Relaxed structures: KNbO3/SrSnO3 on PbSnO3(001)

Each layer is strained to the substrate's lattice, and an alloy is one ordered cell. In a superlattice, the layers' middles were held while the interfaces relaxed.

A superlattice of the two layers (K11Nb11O72Sn13Sr13), relaxed in r2SCAN:
120
Lattice="5.759 0 0 0 5.759 0 0 0 47.9929" pbc="T T T"
Nb 5.726 0.02 0.012
O 4.364 1.426 0.028
Sn 2.878 2.898 0.007
O 4.352 4.361 0.017
O 0.058 0.001 1.97
K 2.923 0.008 1.991
K 0.049 2.891 1.988
O 2.78 2.885 2.034
Nb 0.182 0.003 3.989
O 1.402 1.415 4.004
O 4.291 1.464 3.956
Nb 3.06 2.883 3.958
O 4.292 4.303 3.958
O 1.403 4.352 4.006
K 2.928 0.002 5.977
O 5.724 0.002 5.962
K 0.043 2.881 5.979
O 2.868 2.881 5.96
Nb 0 0 7.937
O 1.44 1.44 7.936
O 4.319 1.44 7.939
Nb 2.88 2.88 7.937
O 1.44 4.319 7.936
O 4.319 4.319 7.939
O 0.002 0 9.922
K 2.879 0 9.922
K 0 2.88 9.922
O 2.877 2.879 9.922
Nb 0 0 11.906
O 1.44 1.44 11.908
O 4.319 1.44 11.905
Nb 2.88 2.88 11.906
O 1.44 4.319 11.908
O 4.319 4.319 11.905
K 2.88 0 13.891
O 5.757 0 13.891
K 0 2.879 13.891
O 2.882 2.88 13.891
Nb 0.18 0 15.873
O 1.403 1.415 15.865
O 4.285 1.464 15.889
Nb 3.056 2.879 15.878
O 1.403 4.344 15.864
O 4.285 4.295 15.888
K 2.963 0.002 17.834
O 2.793 2.88 17.848
K 0.094 2.881 17.857
O 5.754 5.756 17.865
Nb 0.155 0.003 19.848
O 4.28 1.448 19.776
Nb 3.06 2.887 19.834
O 4.269 4.321 19.784
O 1.436 1.391 19.926
O 1.433 4.366 19.922
O 3.007 2.852 21.766
O 5.529 5.747 21.759
Sr 2.944 0.057 21.901
K 0.052 2.903 21.863
O 1.641 4.489 23.623
O 1.384 1.496 23.656
Sn 2.874 2.868 23.844
Sn 0.036 5.734 23.837
O 4.197 1.287 24.019
O 4.441 4.2 24.068
Sr 5.738 2.742 25.827
Sr 2.897 5.64 25.818
O 0.354 0.054 25.858
O 2.519 2.947 25.857
O 4.137 1.258 27.577
O 4.511 4.128 27.586
Sn 2.886 2.882 27.867
Sn 5.754 5.757 27.867
O 1.259 1.619 28.139
O 1.623 4.498 28.148
Sr 2.847 0.152 29.872
O 3.275 2.795 29.881
Sr 0.033 3.03 29.869
O 5.363 5.679 29.88
O 1.265 1.613 31.601
O 1.615 4.492 31.601
Sn 0 0 31.891
Sn 2.88 2.88 31.891
O 4.144 1.267 32.182
O 4.494 4.146 32.182
O 0.397 0.082 33.904
Sr 5.728 2.729 33.904
O 2.482 2.961 33.904
Sr 2.911 5.609 33.904
O 4.144 1.267 35.627
O 4.494 4.146 35.627
Sn 0 0 35.917
Sn 2.88 2.88 35.917
O 1.265 1.613 36.207
O 1.615 4.492 36.207
Sr 2.848 0.15 37.929
O 3.277 2.798 37.929
Sr 0.031 3.03 37.929
O 5.362 5.677 37.929
O 1.262 1.613 39.66
O 1.616 4.492 39.657
Sn 2.881 2.877 39.94
Sn 5.756 5.757 39.939
O 4.142 1.263 40.237
O 4.495 4.142 40.236
O 0.382 0.071 41.952
Sr 5.729 2.724 41.964
O 2.497 2.957 41.955
Sr 2.906 5.603 41.961
O 4.12 1.232 43.732
O 4.516 4.114 43.743
Sn 2.864 2.866 43.968
Sn 0.011 5.746 43.962
O 1.23 1.635 44.222
O 1.642 4.514 44.232
Sr 2.882 0.073 46.015
O 3.179 2.823 45.98
Sr 5.749 2.95 46.017
O 5.502 5.736 45.993
O 1.412 1.416 47.781
O 1.416 4.364 47.771
